Relaxed structures: Fm-3m NbN(100) on Cmcm BaZnOS(010)

10 cells of NbN(100) on 4 of BaZnOS(010), with [011] along [001]; the film is strained by +1.0% and −2.2% in the plane and +0.5% along its normal. The learned potential PET-MAD placed the film on the substrate, for up to three pairs of terminations. DFT then relaxed up to 6 Å on each side of the interface, with the rest of the substrate held and the rest of the film rigid, and the same atoms of each slab alone.

The interface (24 Ba, 60 N, 60 Nb, 24 O, 24 S and 24 Zn atoms), relaxed in r2SCAN+rVV10:
216
Lattice="0 6.0943 0 -15.7278 0 0 0 0 44.8" pbc="T T F"
S -13.763 1.525 6.567
S -9.831 1.525 6.567
S -5.899 1.525 6.567
S -1.967 1.525 6.567
Zn -11.798 1.521 7.734
Zn -7.866 1.521 7.734
Zn -3.934 1.521 7.734
Zn -0.002 1.521 7.734
Ba -13.76 4.568 7.734
Ba -9.828 4.568 7.734
Ba -5.896 4.568 7.734
Ba -1.965 4.568 7.734
O -11.8 3.073 9.029
O -7.868 3.073 9.029
O -3.936 3.073 9.029
O -0.004 3.073 9.029
O -11.799 6.058 9.018
O -7.867 6.058 9.018
O -3.935 6.058 9.018
O -0.003 6.058 9.018
Zn -11.796 4.57 10.316
Zn -7.864 4.57 10.316
Zn -3.932 4.57 10.316
Zn 0 4.57 10.316
Ba -13.758 1.526 10.372
Ba -9.826 1.526 10.372
Ba -5.894 1.526 10.372
Ba -1.962 1.526 10.372
S -13.762 4.571 11.512
S -9.83 4.571 11.512
S -5.898 4.571 11.512
S -1.966 4.571 11.512
S -11.796 1.524 12.964
S -7.864 1.524 12.964
S -3.932 1.524 12.964
S 0 1.524 12.964
Ba -11.796 4.571 14.076
Ba -7.864 4.571 14.076
Ba -3.932 4.571 14.076
Ba 0 4.571 14.076
Zn -13.762 1.524 14.184
Zn -9.83 1.524 14.184
Zn -5.898 1.524 14.184
Zn -1.966 1.524 14.184
O -13.762 0 15.447
O -9.83 0 15.447
O -5.898 0 15.447
O -1.966 0 15.447
O -13.762 3.047 15.447
O -9.83 3.047 15.447
O -5.898 3.047 15.447
O -1.966 3.047 15.447
Zn -13.762 4.571 16.711
Zn -9.83 4.571 16.711
Zn -5.898 4.571 16.711
Zn -1.966 4.571 16.711
Ba -11.796 1.524 16.819
Ba -7.864 1.524 16.819
Ba -3.932 1.524 16.819
Ba 0 1.524 16.819
S -11.796 4.571 17.931
S -7.864 4.571 17.931
S -3.932 4.571 17.931
S 0 4.571 17.931
S -5.901 1.523 19.337
S -1.96 1.524 19.334
S -13.744 1.522 19.412
S -9.845 1.521 19.419
Zn -3.93 1.523 20.536
Ba -13.764 4.568 20.546
Ba -5.888 4.57 20.456
Ba -1.971 4.571 20.452
Zn -7.852 1.522 20.583
Zn -0.007 1.523 20.578
Ba -9.826 4.567 20.555
Zn -11.796 1.52 20.665
O -3.927 0.027 21.818
O -3.926 3.02 21.818
O -7.801 0.023 21.858
O -0.055 0.025 21.852
O -7.799 3.021 21.857
O -0.057 3.022 21.851
O -11.801 0.018 21.955
O -11.801 3.022 21.953
Zn -7.778 4.568 23.107
Zn -3.923 4.571 23.069
Zn -0.078 4.571 23.1
Ba -5.874 1.523 23.176
Ba -1.984 1.526 23.172
Zn -11.801 4.565 23.222
Ba -13.779 1.518 23.278
Ba -9.811 1.516 23.283
S -13.878 4.565 24.263
S -9.722 4.562 24.25
S -5.824 4.57 24.277
S -2.021 4.576 24.279
N -3.894 0.034 26.644
N -3.897 3.019 26.626
N -13.289 0.074 26.782
N -10.213 0.078 26.783
N -13.287 3.02 26.803
N -10.214 3.016 26.814
N -7.063 6.081 26.848
N -7.065 3.078 26.861
N -0.718 3.081 26.864
Nb -5.446 4.567 26.941
Nb -2.346 4.572 26.946
N -0.719 6.084 26.863
Nb -14.711 4.594 27.007
Nb -8.79 4.595 27.015
Nb -14.954 1.543 27.122
Nb -11.757 1.55 27.069
Nb -8.553 1.537 27.117
Nb -5.425 1.52 27.055
Nb -2.364 1.53 27.054
Nb -11.745 4.603 27.082
Nb -3.889 3.213 28.924
Nb -3.884 5.972 28.977
Nb -0.758 0.148 29.064
Nb -7.023 0.155 29.05
N -11.753 1.545 29.146
N -5.316 1.546 29.125
N -2.458 1.548 29.126
Nb -7.038 2.929 29.087
Nb -0.734 2.929 29.085
Nb -13.376 3.1 29.071
Nb -10.141 3.111 29.078
N -5.584 4.585 29.141
N -2.192 4.579 29.147
Nb -13.288 6.036 29.064
Nb -10.219 6.033 29.066
N -14.782 1.504 29.226
N -8.73 1.513 29.219
N -11.762 4.529 29.221
N -14.988 4.596 29.171
N -8.515 4.596 29.168
N -3.912 3.036 31.171
N -3.882 6.093 31.24
N -13.203 0.011 31.311
N -10.301 0.009 31.309
N -13.48 3.067 31.31
N -10.026 3.067 31.315
N -7.086 3.061 31.323
N -0.679 3.063 31.326
N -6.894 6.083 31.288
N -0.904 6.087 31.299
Nb -14.932 1.382 31.432
Nb -8.576 1.386 31.431
Nb -5.437 1.565 31.398
Nb -2.352 1.598 31.394
Nb -11.754 1.697 31.433
Nb -11.754 4.416 31.443
Nb -5.409 4.519 31.428
Nb -2.376 4.492 31.427
Nb -14.931 4.74 31.409
Nb -8.577 4.733 31.41
Nb -13.327 0.016 33.549
Nb -10.181 0.016 33.549
Nb -7.036 0.016 33.549
Nb -3.89 0.016 33.549
Nb -0.745 0.016 33.549
N -14.9 1.54 33.549
N -11.754 1.54 33.549
N -8.609 1.54 33.549
N -5.463 1.54 33.549
N -2.318 1.54 33.549
Nb -13.327 3.064 33.549
Nb -10.181 3.064 33.549
Nb -7.036 3.064 33.549
Nb -3.89 3.064 33.549
Nb -0.745 3.064 33.549
N -14.9 4.587 33.549
N -11.754 4.587 33.549
N -8.609 4.587 33.549
N -5.463 4.587 33.549
N -2.318 4.587 33.549
N -13.326 0.016 35.717
N -10.181 0.016 35.717
N -7.035 0.016 35.717
N -3.889 0.016 35.717
N -0.744 0.016 35.717
N -13.326 3.063 35.717
N -10.181 3.063 35.717
N -7.035 3.063 35.717
N -3.889 3.063 35.717
N -0.744 3.063 35.717
Nb -14.899 1.539 35.913
Nb -11.754 1.539 35.913
Nb -8.608 1.539 35.913
Nb -5.463 1.539 35.913
Nb -2.317 1.539 35.913
Nb -14.899 4.586 35.913
Nb -11.754 4.586 35.913
Nb -8.608 4.586 35.913
Nb -5.463 4.586 35.913
Nb -2.317 4.586 35.913
Nb -13.322 0.015 37.838
Nb -10.177 0.015 37.838
Nb -7.031 0.015 37.838
Nb -3.886 0.015 37.838
Nb -0.74 0.015 37.838
Nb -13.322 3.062 37.838
Nb -10.177 3.062 37.838
Nb -7.031 3.062 37.838
Nb -3.886 3.062 37.838
Nb -0.74 3.062 37.838
N -14.893 1.54 38.115
N -11.748 1.54 38.115
N -8.602 1.54 38.115
N -5.456 1.54 38.115
N -2.311 1.54 38.115
N -14.893 4.587 38.115
N -11.748 4.587 38.115
N -8.602 4.587 38.115
N -5.456 4.587 38.115
N -2.311 4.587 38.115

The strained slab of Fm-3m NbN(100) alone (60 N and 60 Nb atoms), relaxed in r2SCAN+rVV10:
120
Lattice="0 6.0943 0 -15.7278 0 0 0 0 25.6" pbc="T T F"
N -10.385 3.024 7.029
N -10.363 6.072 7.046
N -13.511 2.992 7.147
N -7.233 3.039 7.132
N -4.085 2.991 7.08
N -0.947 3.023 7.08
N -0.946 6.029 7.067
N -13.518 6.077 7.121
N -4.087 6.076 7.082
N -7.244 6.052 7.174
Nb -15.146 1.471 7.433
Nb -11.898 1.496 7.411
Nb -8.813 1.522 7.444
Nb -5.672 1.496 7.449
Nb -2.494 1.471 7.415
Nb -15.071 4.523 7.435
Nb -8.857 4.539 7.423
Nb -2.538 4.526 7.412
Nb -11.926 4.553 7.435
Nb -5.615 4.535 7.452
Nb -7.222 0.084 9.447
Nb -0.954 0.127 9.351
Nb -7.288 2.888 9.439
Nb -0.935 2.895 9.412
Nb -10.321 2.984 9.37
Nb -13.558 3.128 9.41
Nb -4.084 3.172 9.369
Nb -4.102 5.938 9.422
Nb -13.485 5.95 9.421
Nb -10.47 6.022 9.374
N -14.963 1.48 9.532
N -11.994 1.513 9.495
N -5.545 1.513 9.527
N -2.661 1.51 9.498
N -5.811 4.525 9.542
N -15.221 4.565 9.517
N -8.78 4.556 9.502
N -2.375 4.555 9.495
N -8.908 1.415 9.569
N -11.89 4.461 9.57
N -13.668 3.018 11.646
N -10.257 3.004 11.627
N -3.983 3.013 11.597
N -0.905 3.013 11.642
N -10.526 6.056 11.63
N -4.122 6.059 11.648
N -1.006 6.063 11.578
N -7.349 3.007 11.666
N -13.421 6.052 11.652
N -7.092 6.059 11.669
Nb -8.816 1.322 11.797
Nb -15.109 1.372 11.779
Nb -2.497 1.478 11.773
Nb -11.969 1.633 11.784
Nb -5.625 1.624 11.768
Nb -11.955 4.372 11.805
Nb -5.636 4.404 11.77
Nb -2.5 4.546 11.779
Nb -15.124 4.657 11.768
Nb -8.816 4.682 11.776
N -15.114 1.49 13.902
N -11.968 1.49 13.902
N -8.823 1.49 13.902
N -5.677 1.49 13.902
N -2.532 1.49 13.902
Nb -13.541 3.014 13.902
Nb -10.395 3.014 13.902
Nb -7.25 3.014 13.902
Nb -4.104 3.014 13.902
Nb -0.959 3.014 13.902
N -15.114 4.537 13.902
N -11.968 4.537 13.902
N -8.823 4.537 13.902
N -5.677 4.537 13.902
N -2.532 4.537 13.902
Nb -13.541 6.061 13.902
Nb -10.395 6.061 13.902
Nb -7.25 6.061 13.902
Nb -4.104 6.061 13.902
Nb -0.959 6.061 13.902
N -13.54 3.013 16.069
N -10.395 3.013 16.069
N -7.249 3.013 16.069
N -4.103 3.013 16.069
N -0.958 3.013 16.069
N -13.54 6.06 16.069
N -10.395 6.06 16.069
N -7.249 6.06 16.069
N -4.103 6.06 16.069
N -0.958 6.06 16.069
Nb -15.113 1.489 16.266
Nb -11.968 1.489 16.266
Nb -8.822 1.489 16.266
Nb -5.677 1.489 16.266
Nb -2.531 1.489 16.266
Nb -15.113 4.536 16.266
Nb -11.968 4.536 16.266
Nb -8.822 4.536 16.266
Nb -5.677 4.536 16.266
Nb -2.531 4.536 16.266
Nb -13.536 3.012 18.191
Nb -10.391 3.012 18.191
Nb -7.245 3.012 18.191
Nb -4.1 3.012 18.191
Nb -0.954 3.012 18.191
Nb -13.536 6.059 18.191
Nb -10.391 6.059 18.191
Nb -7.245 6.059 18.191
Nb -4.1 6.059 18.191
Nb -0.954 6.059 18.191
N -15.107 1.49 18.468
N -11.961 1.49 18.468
N -8.816 1.49 18.468
N -5.67 1.49 18.468
N -2.525 1.49 18.468
N -15.107 4.537 18.468
N -11.961 4.537 18.468
N -8.816 4.537 18.468
N -5.67 4.537 18.468
N -2.525 4.537 18.468
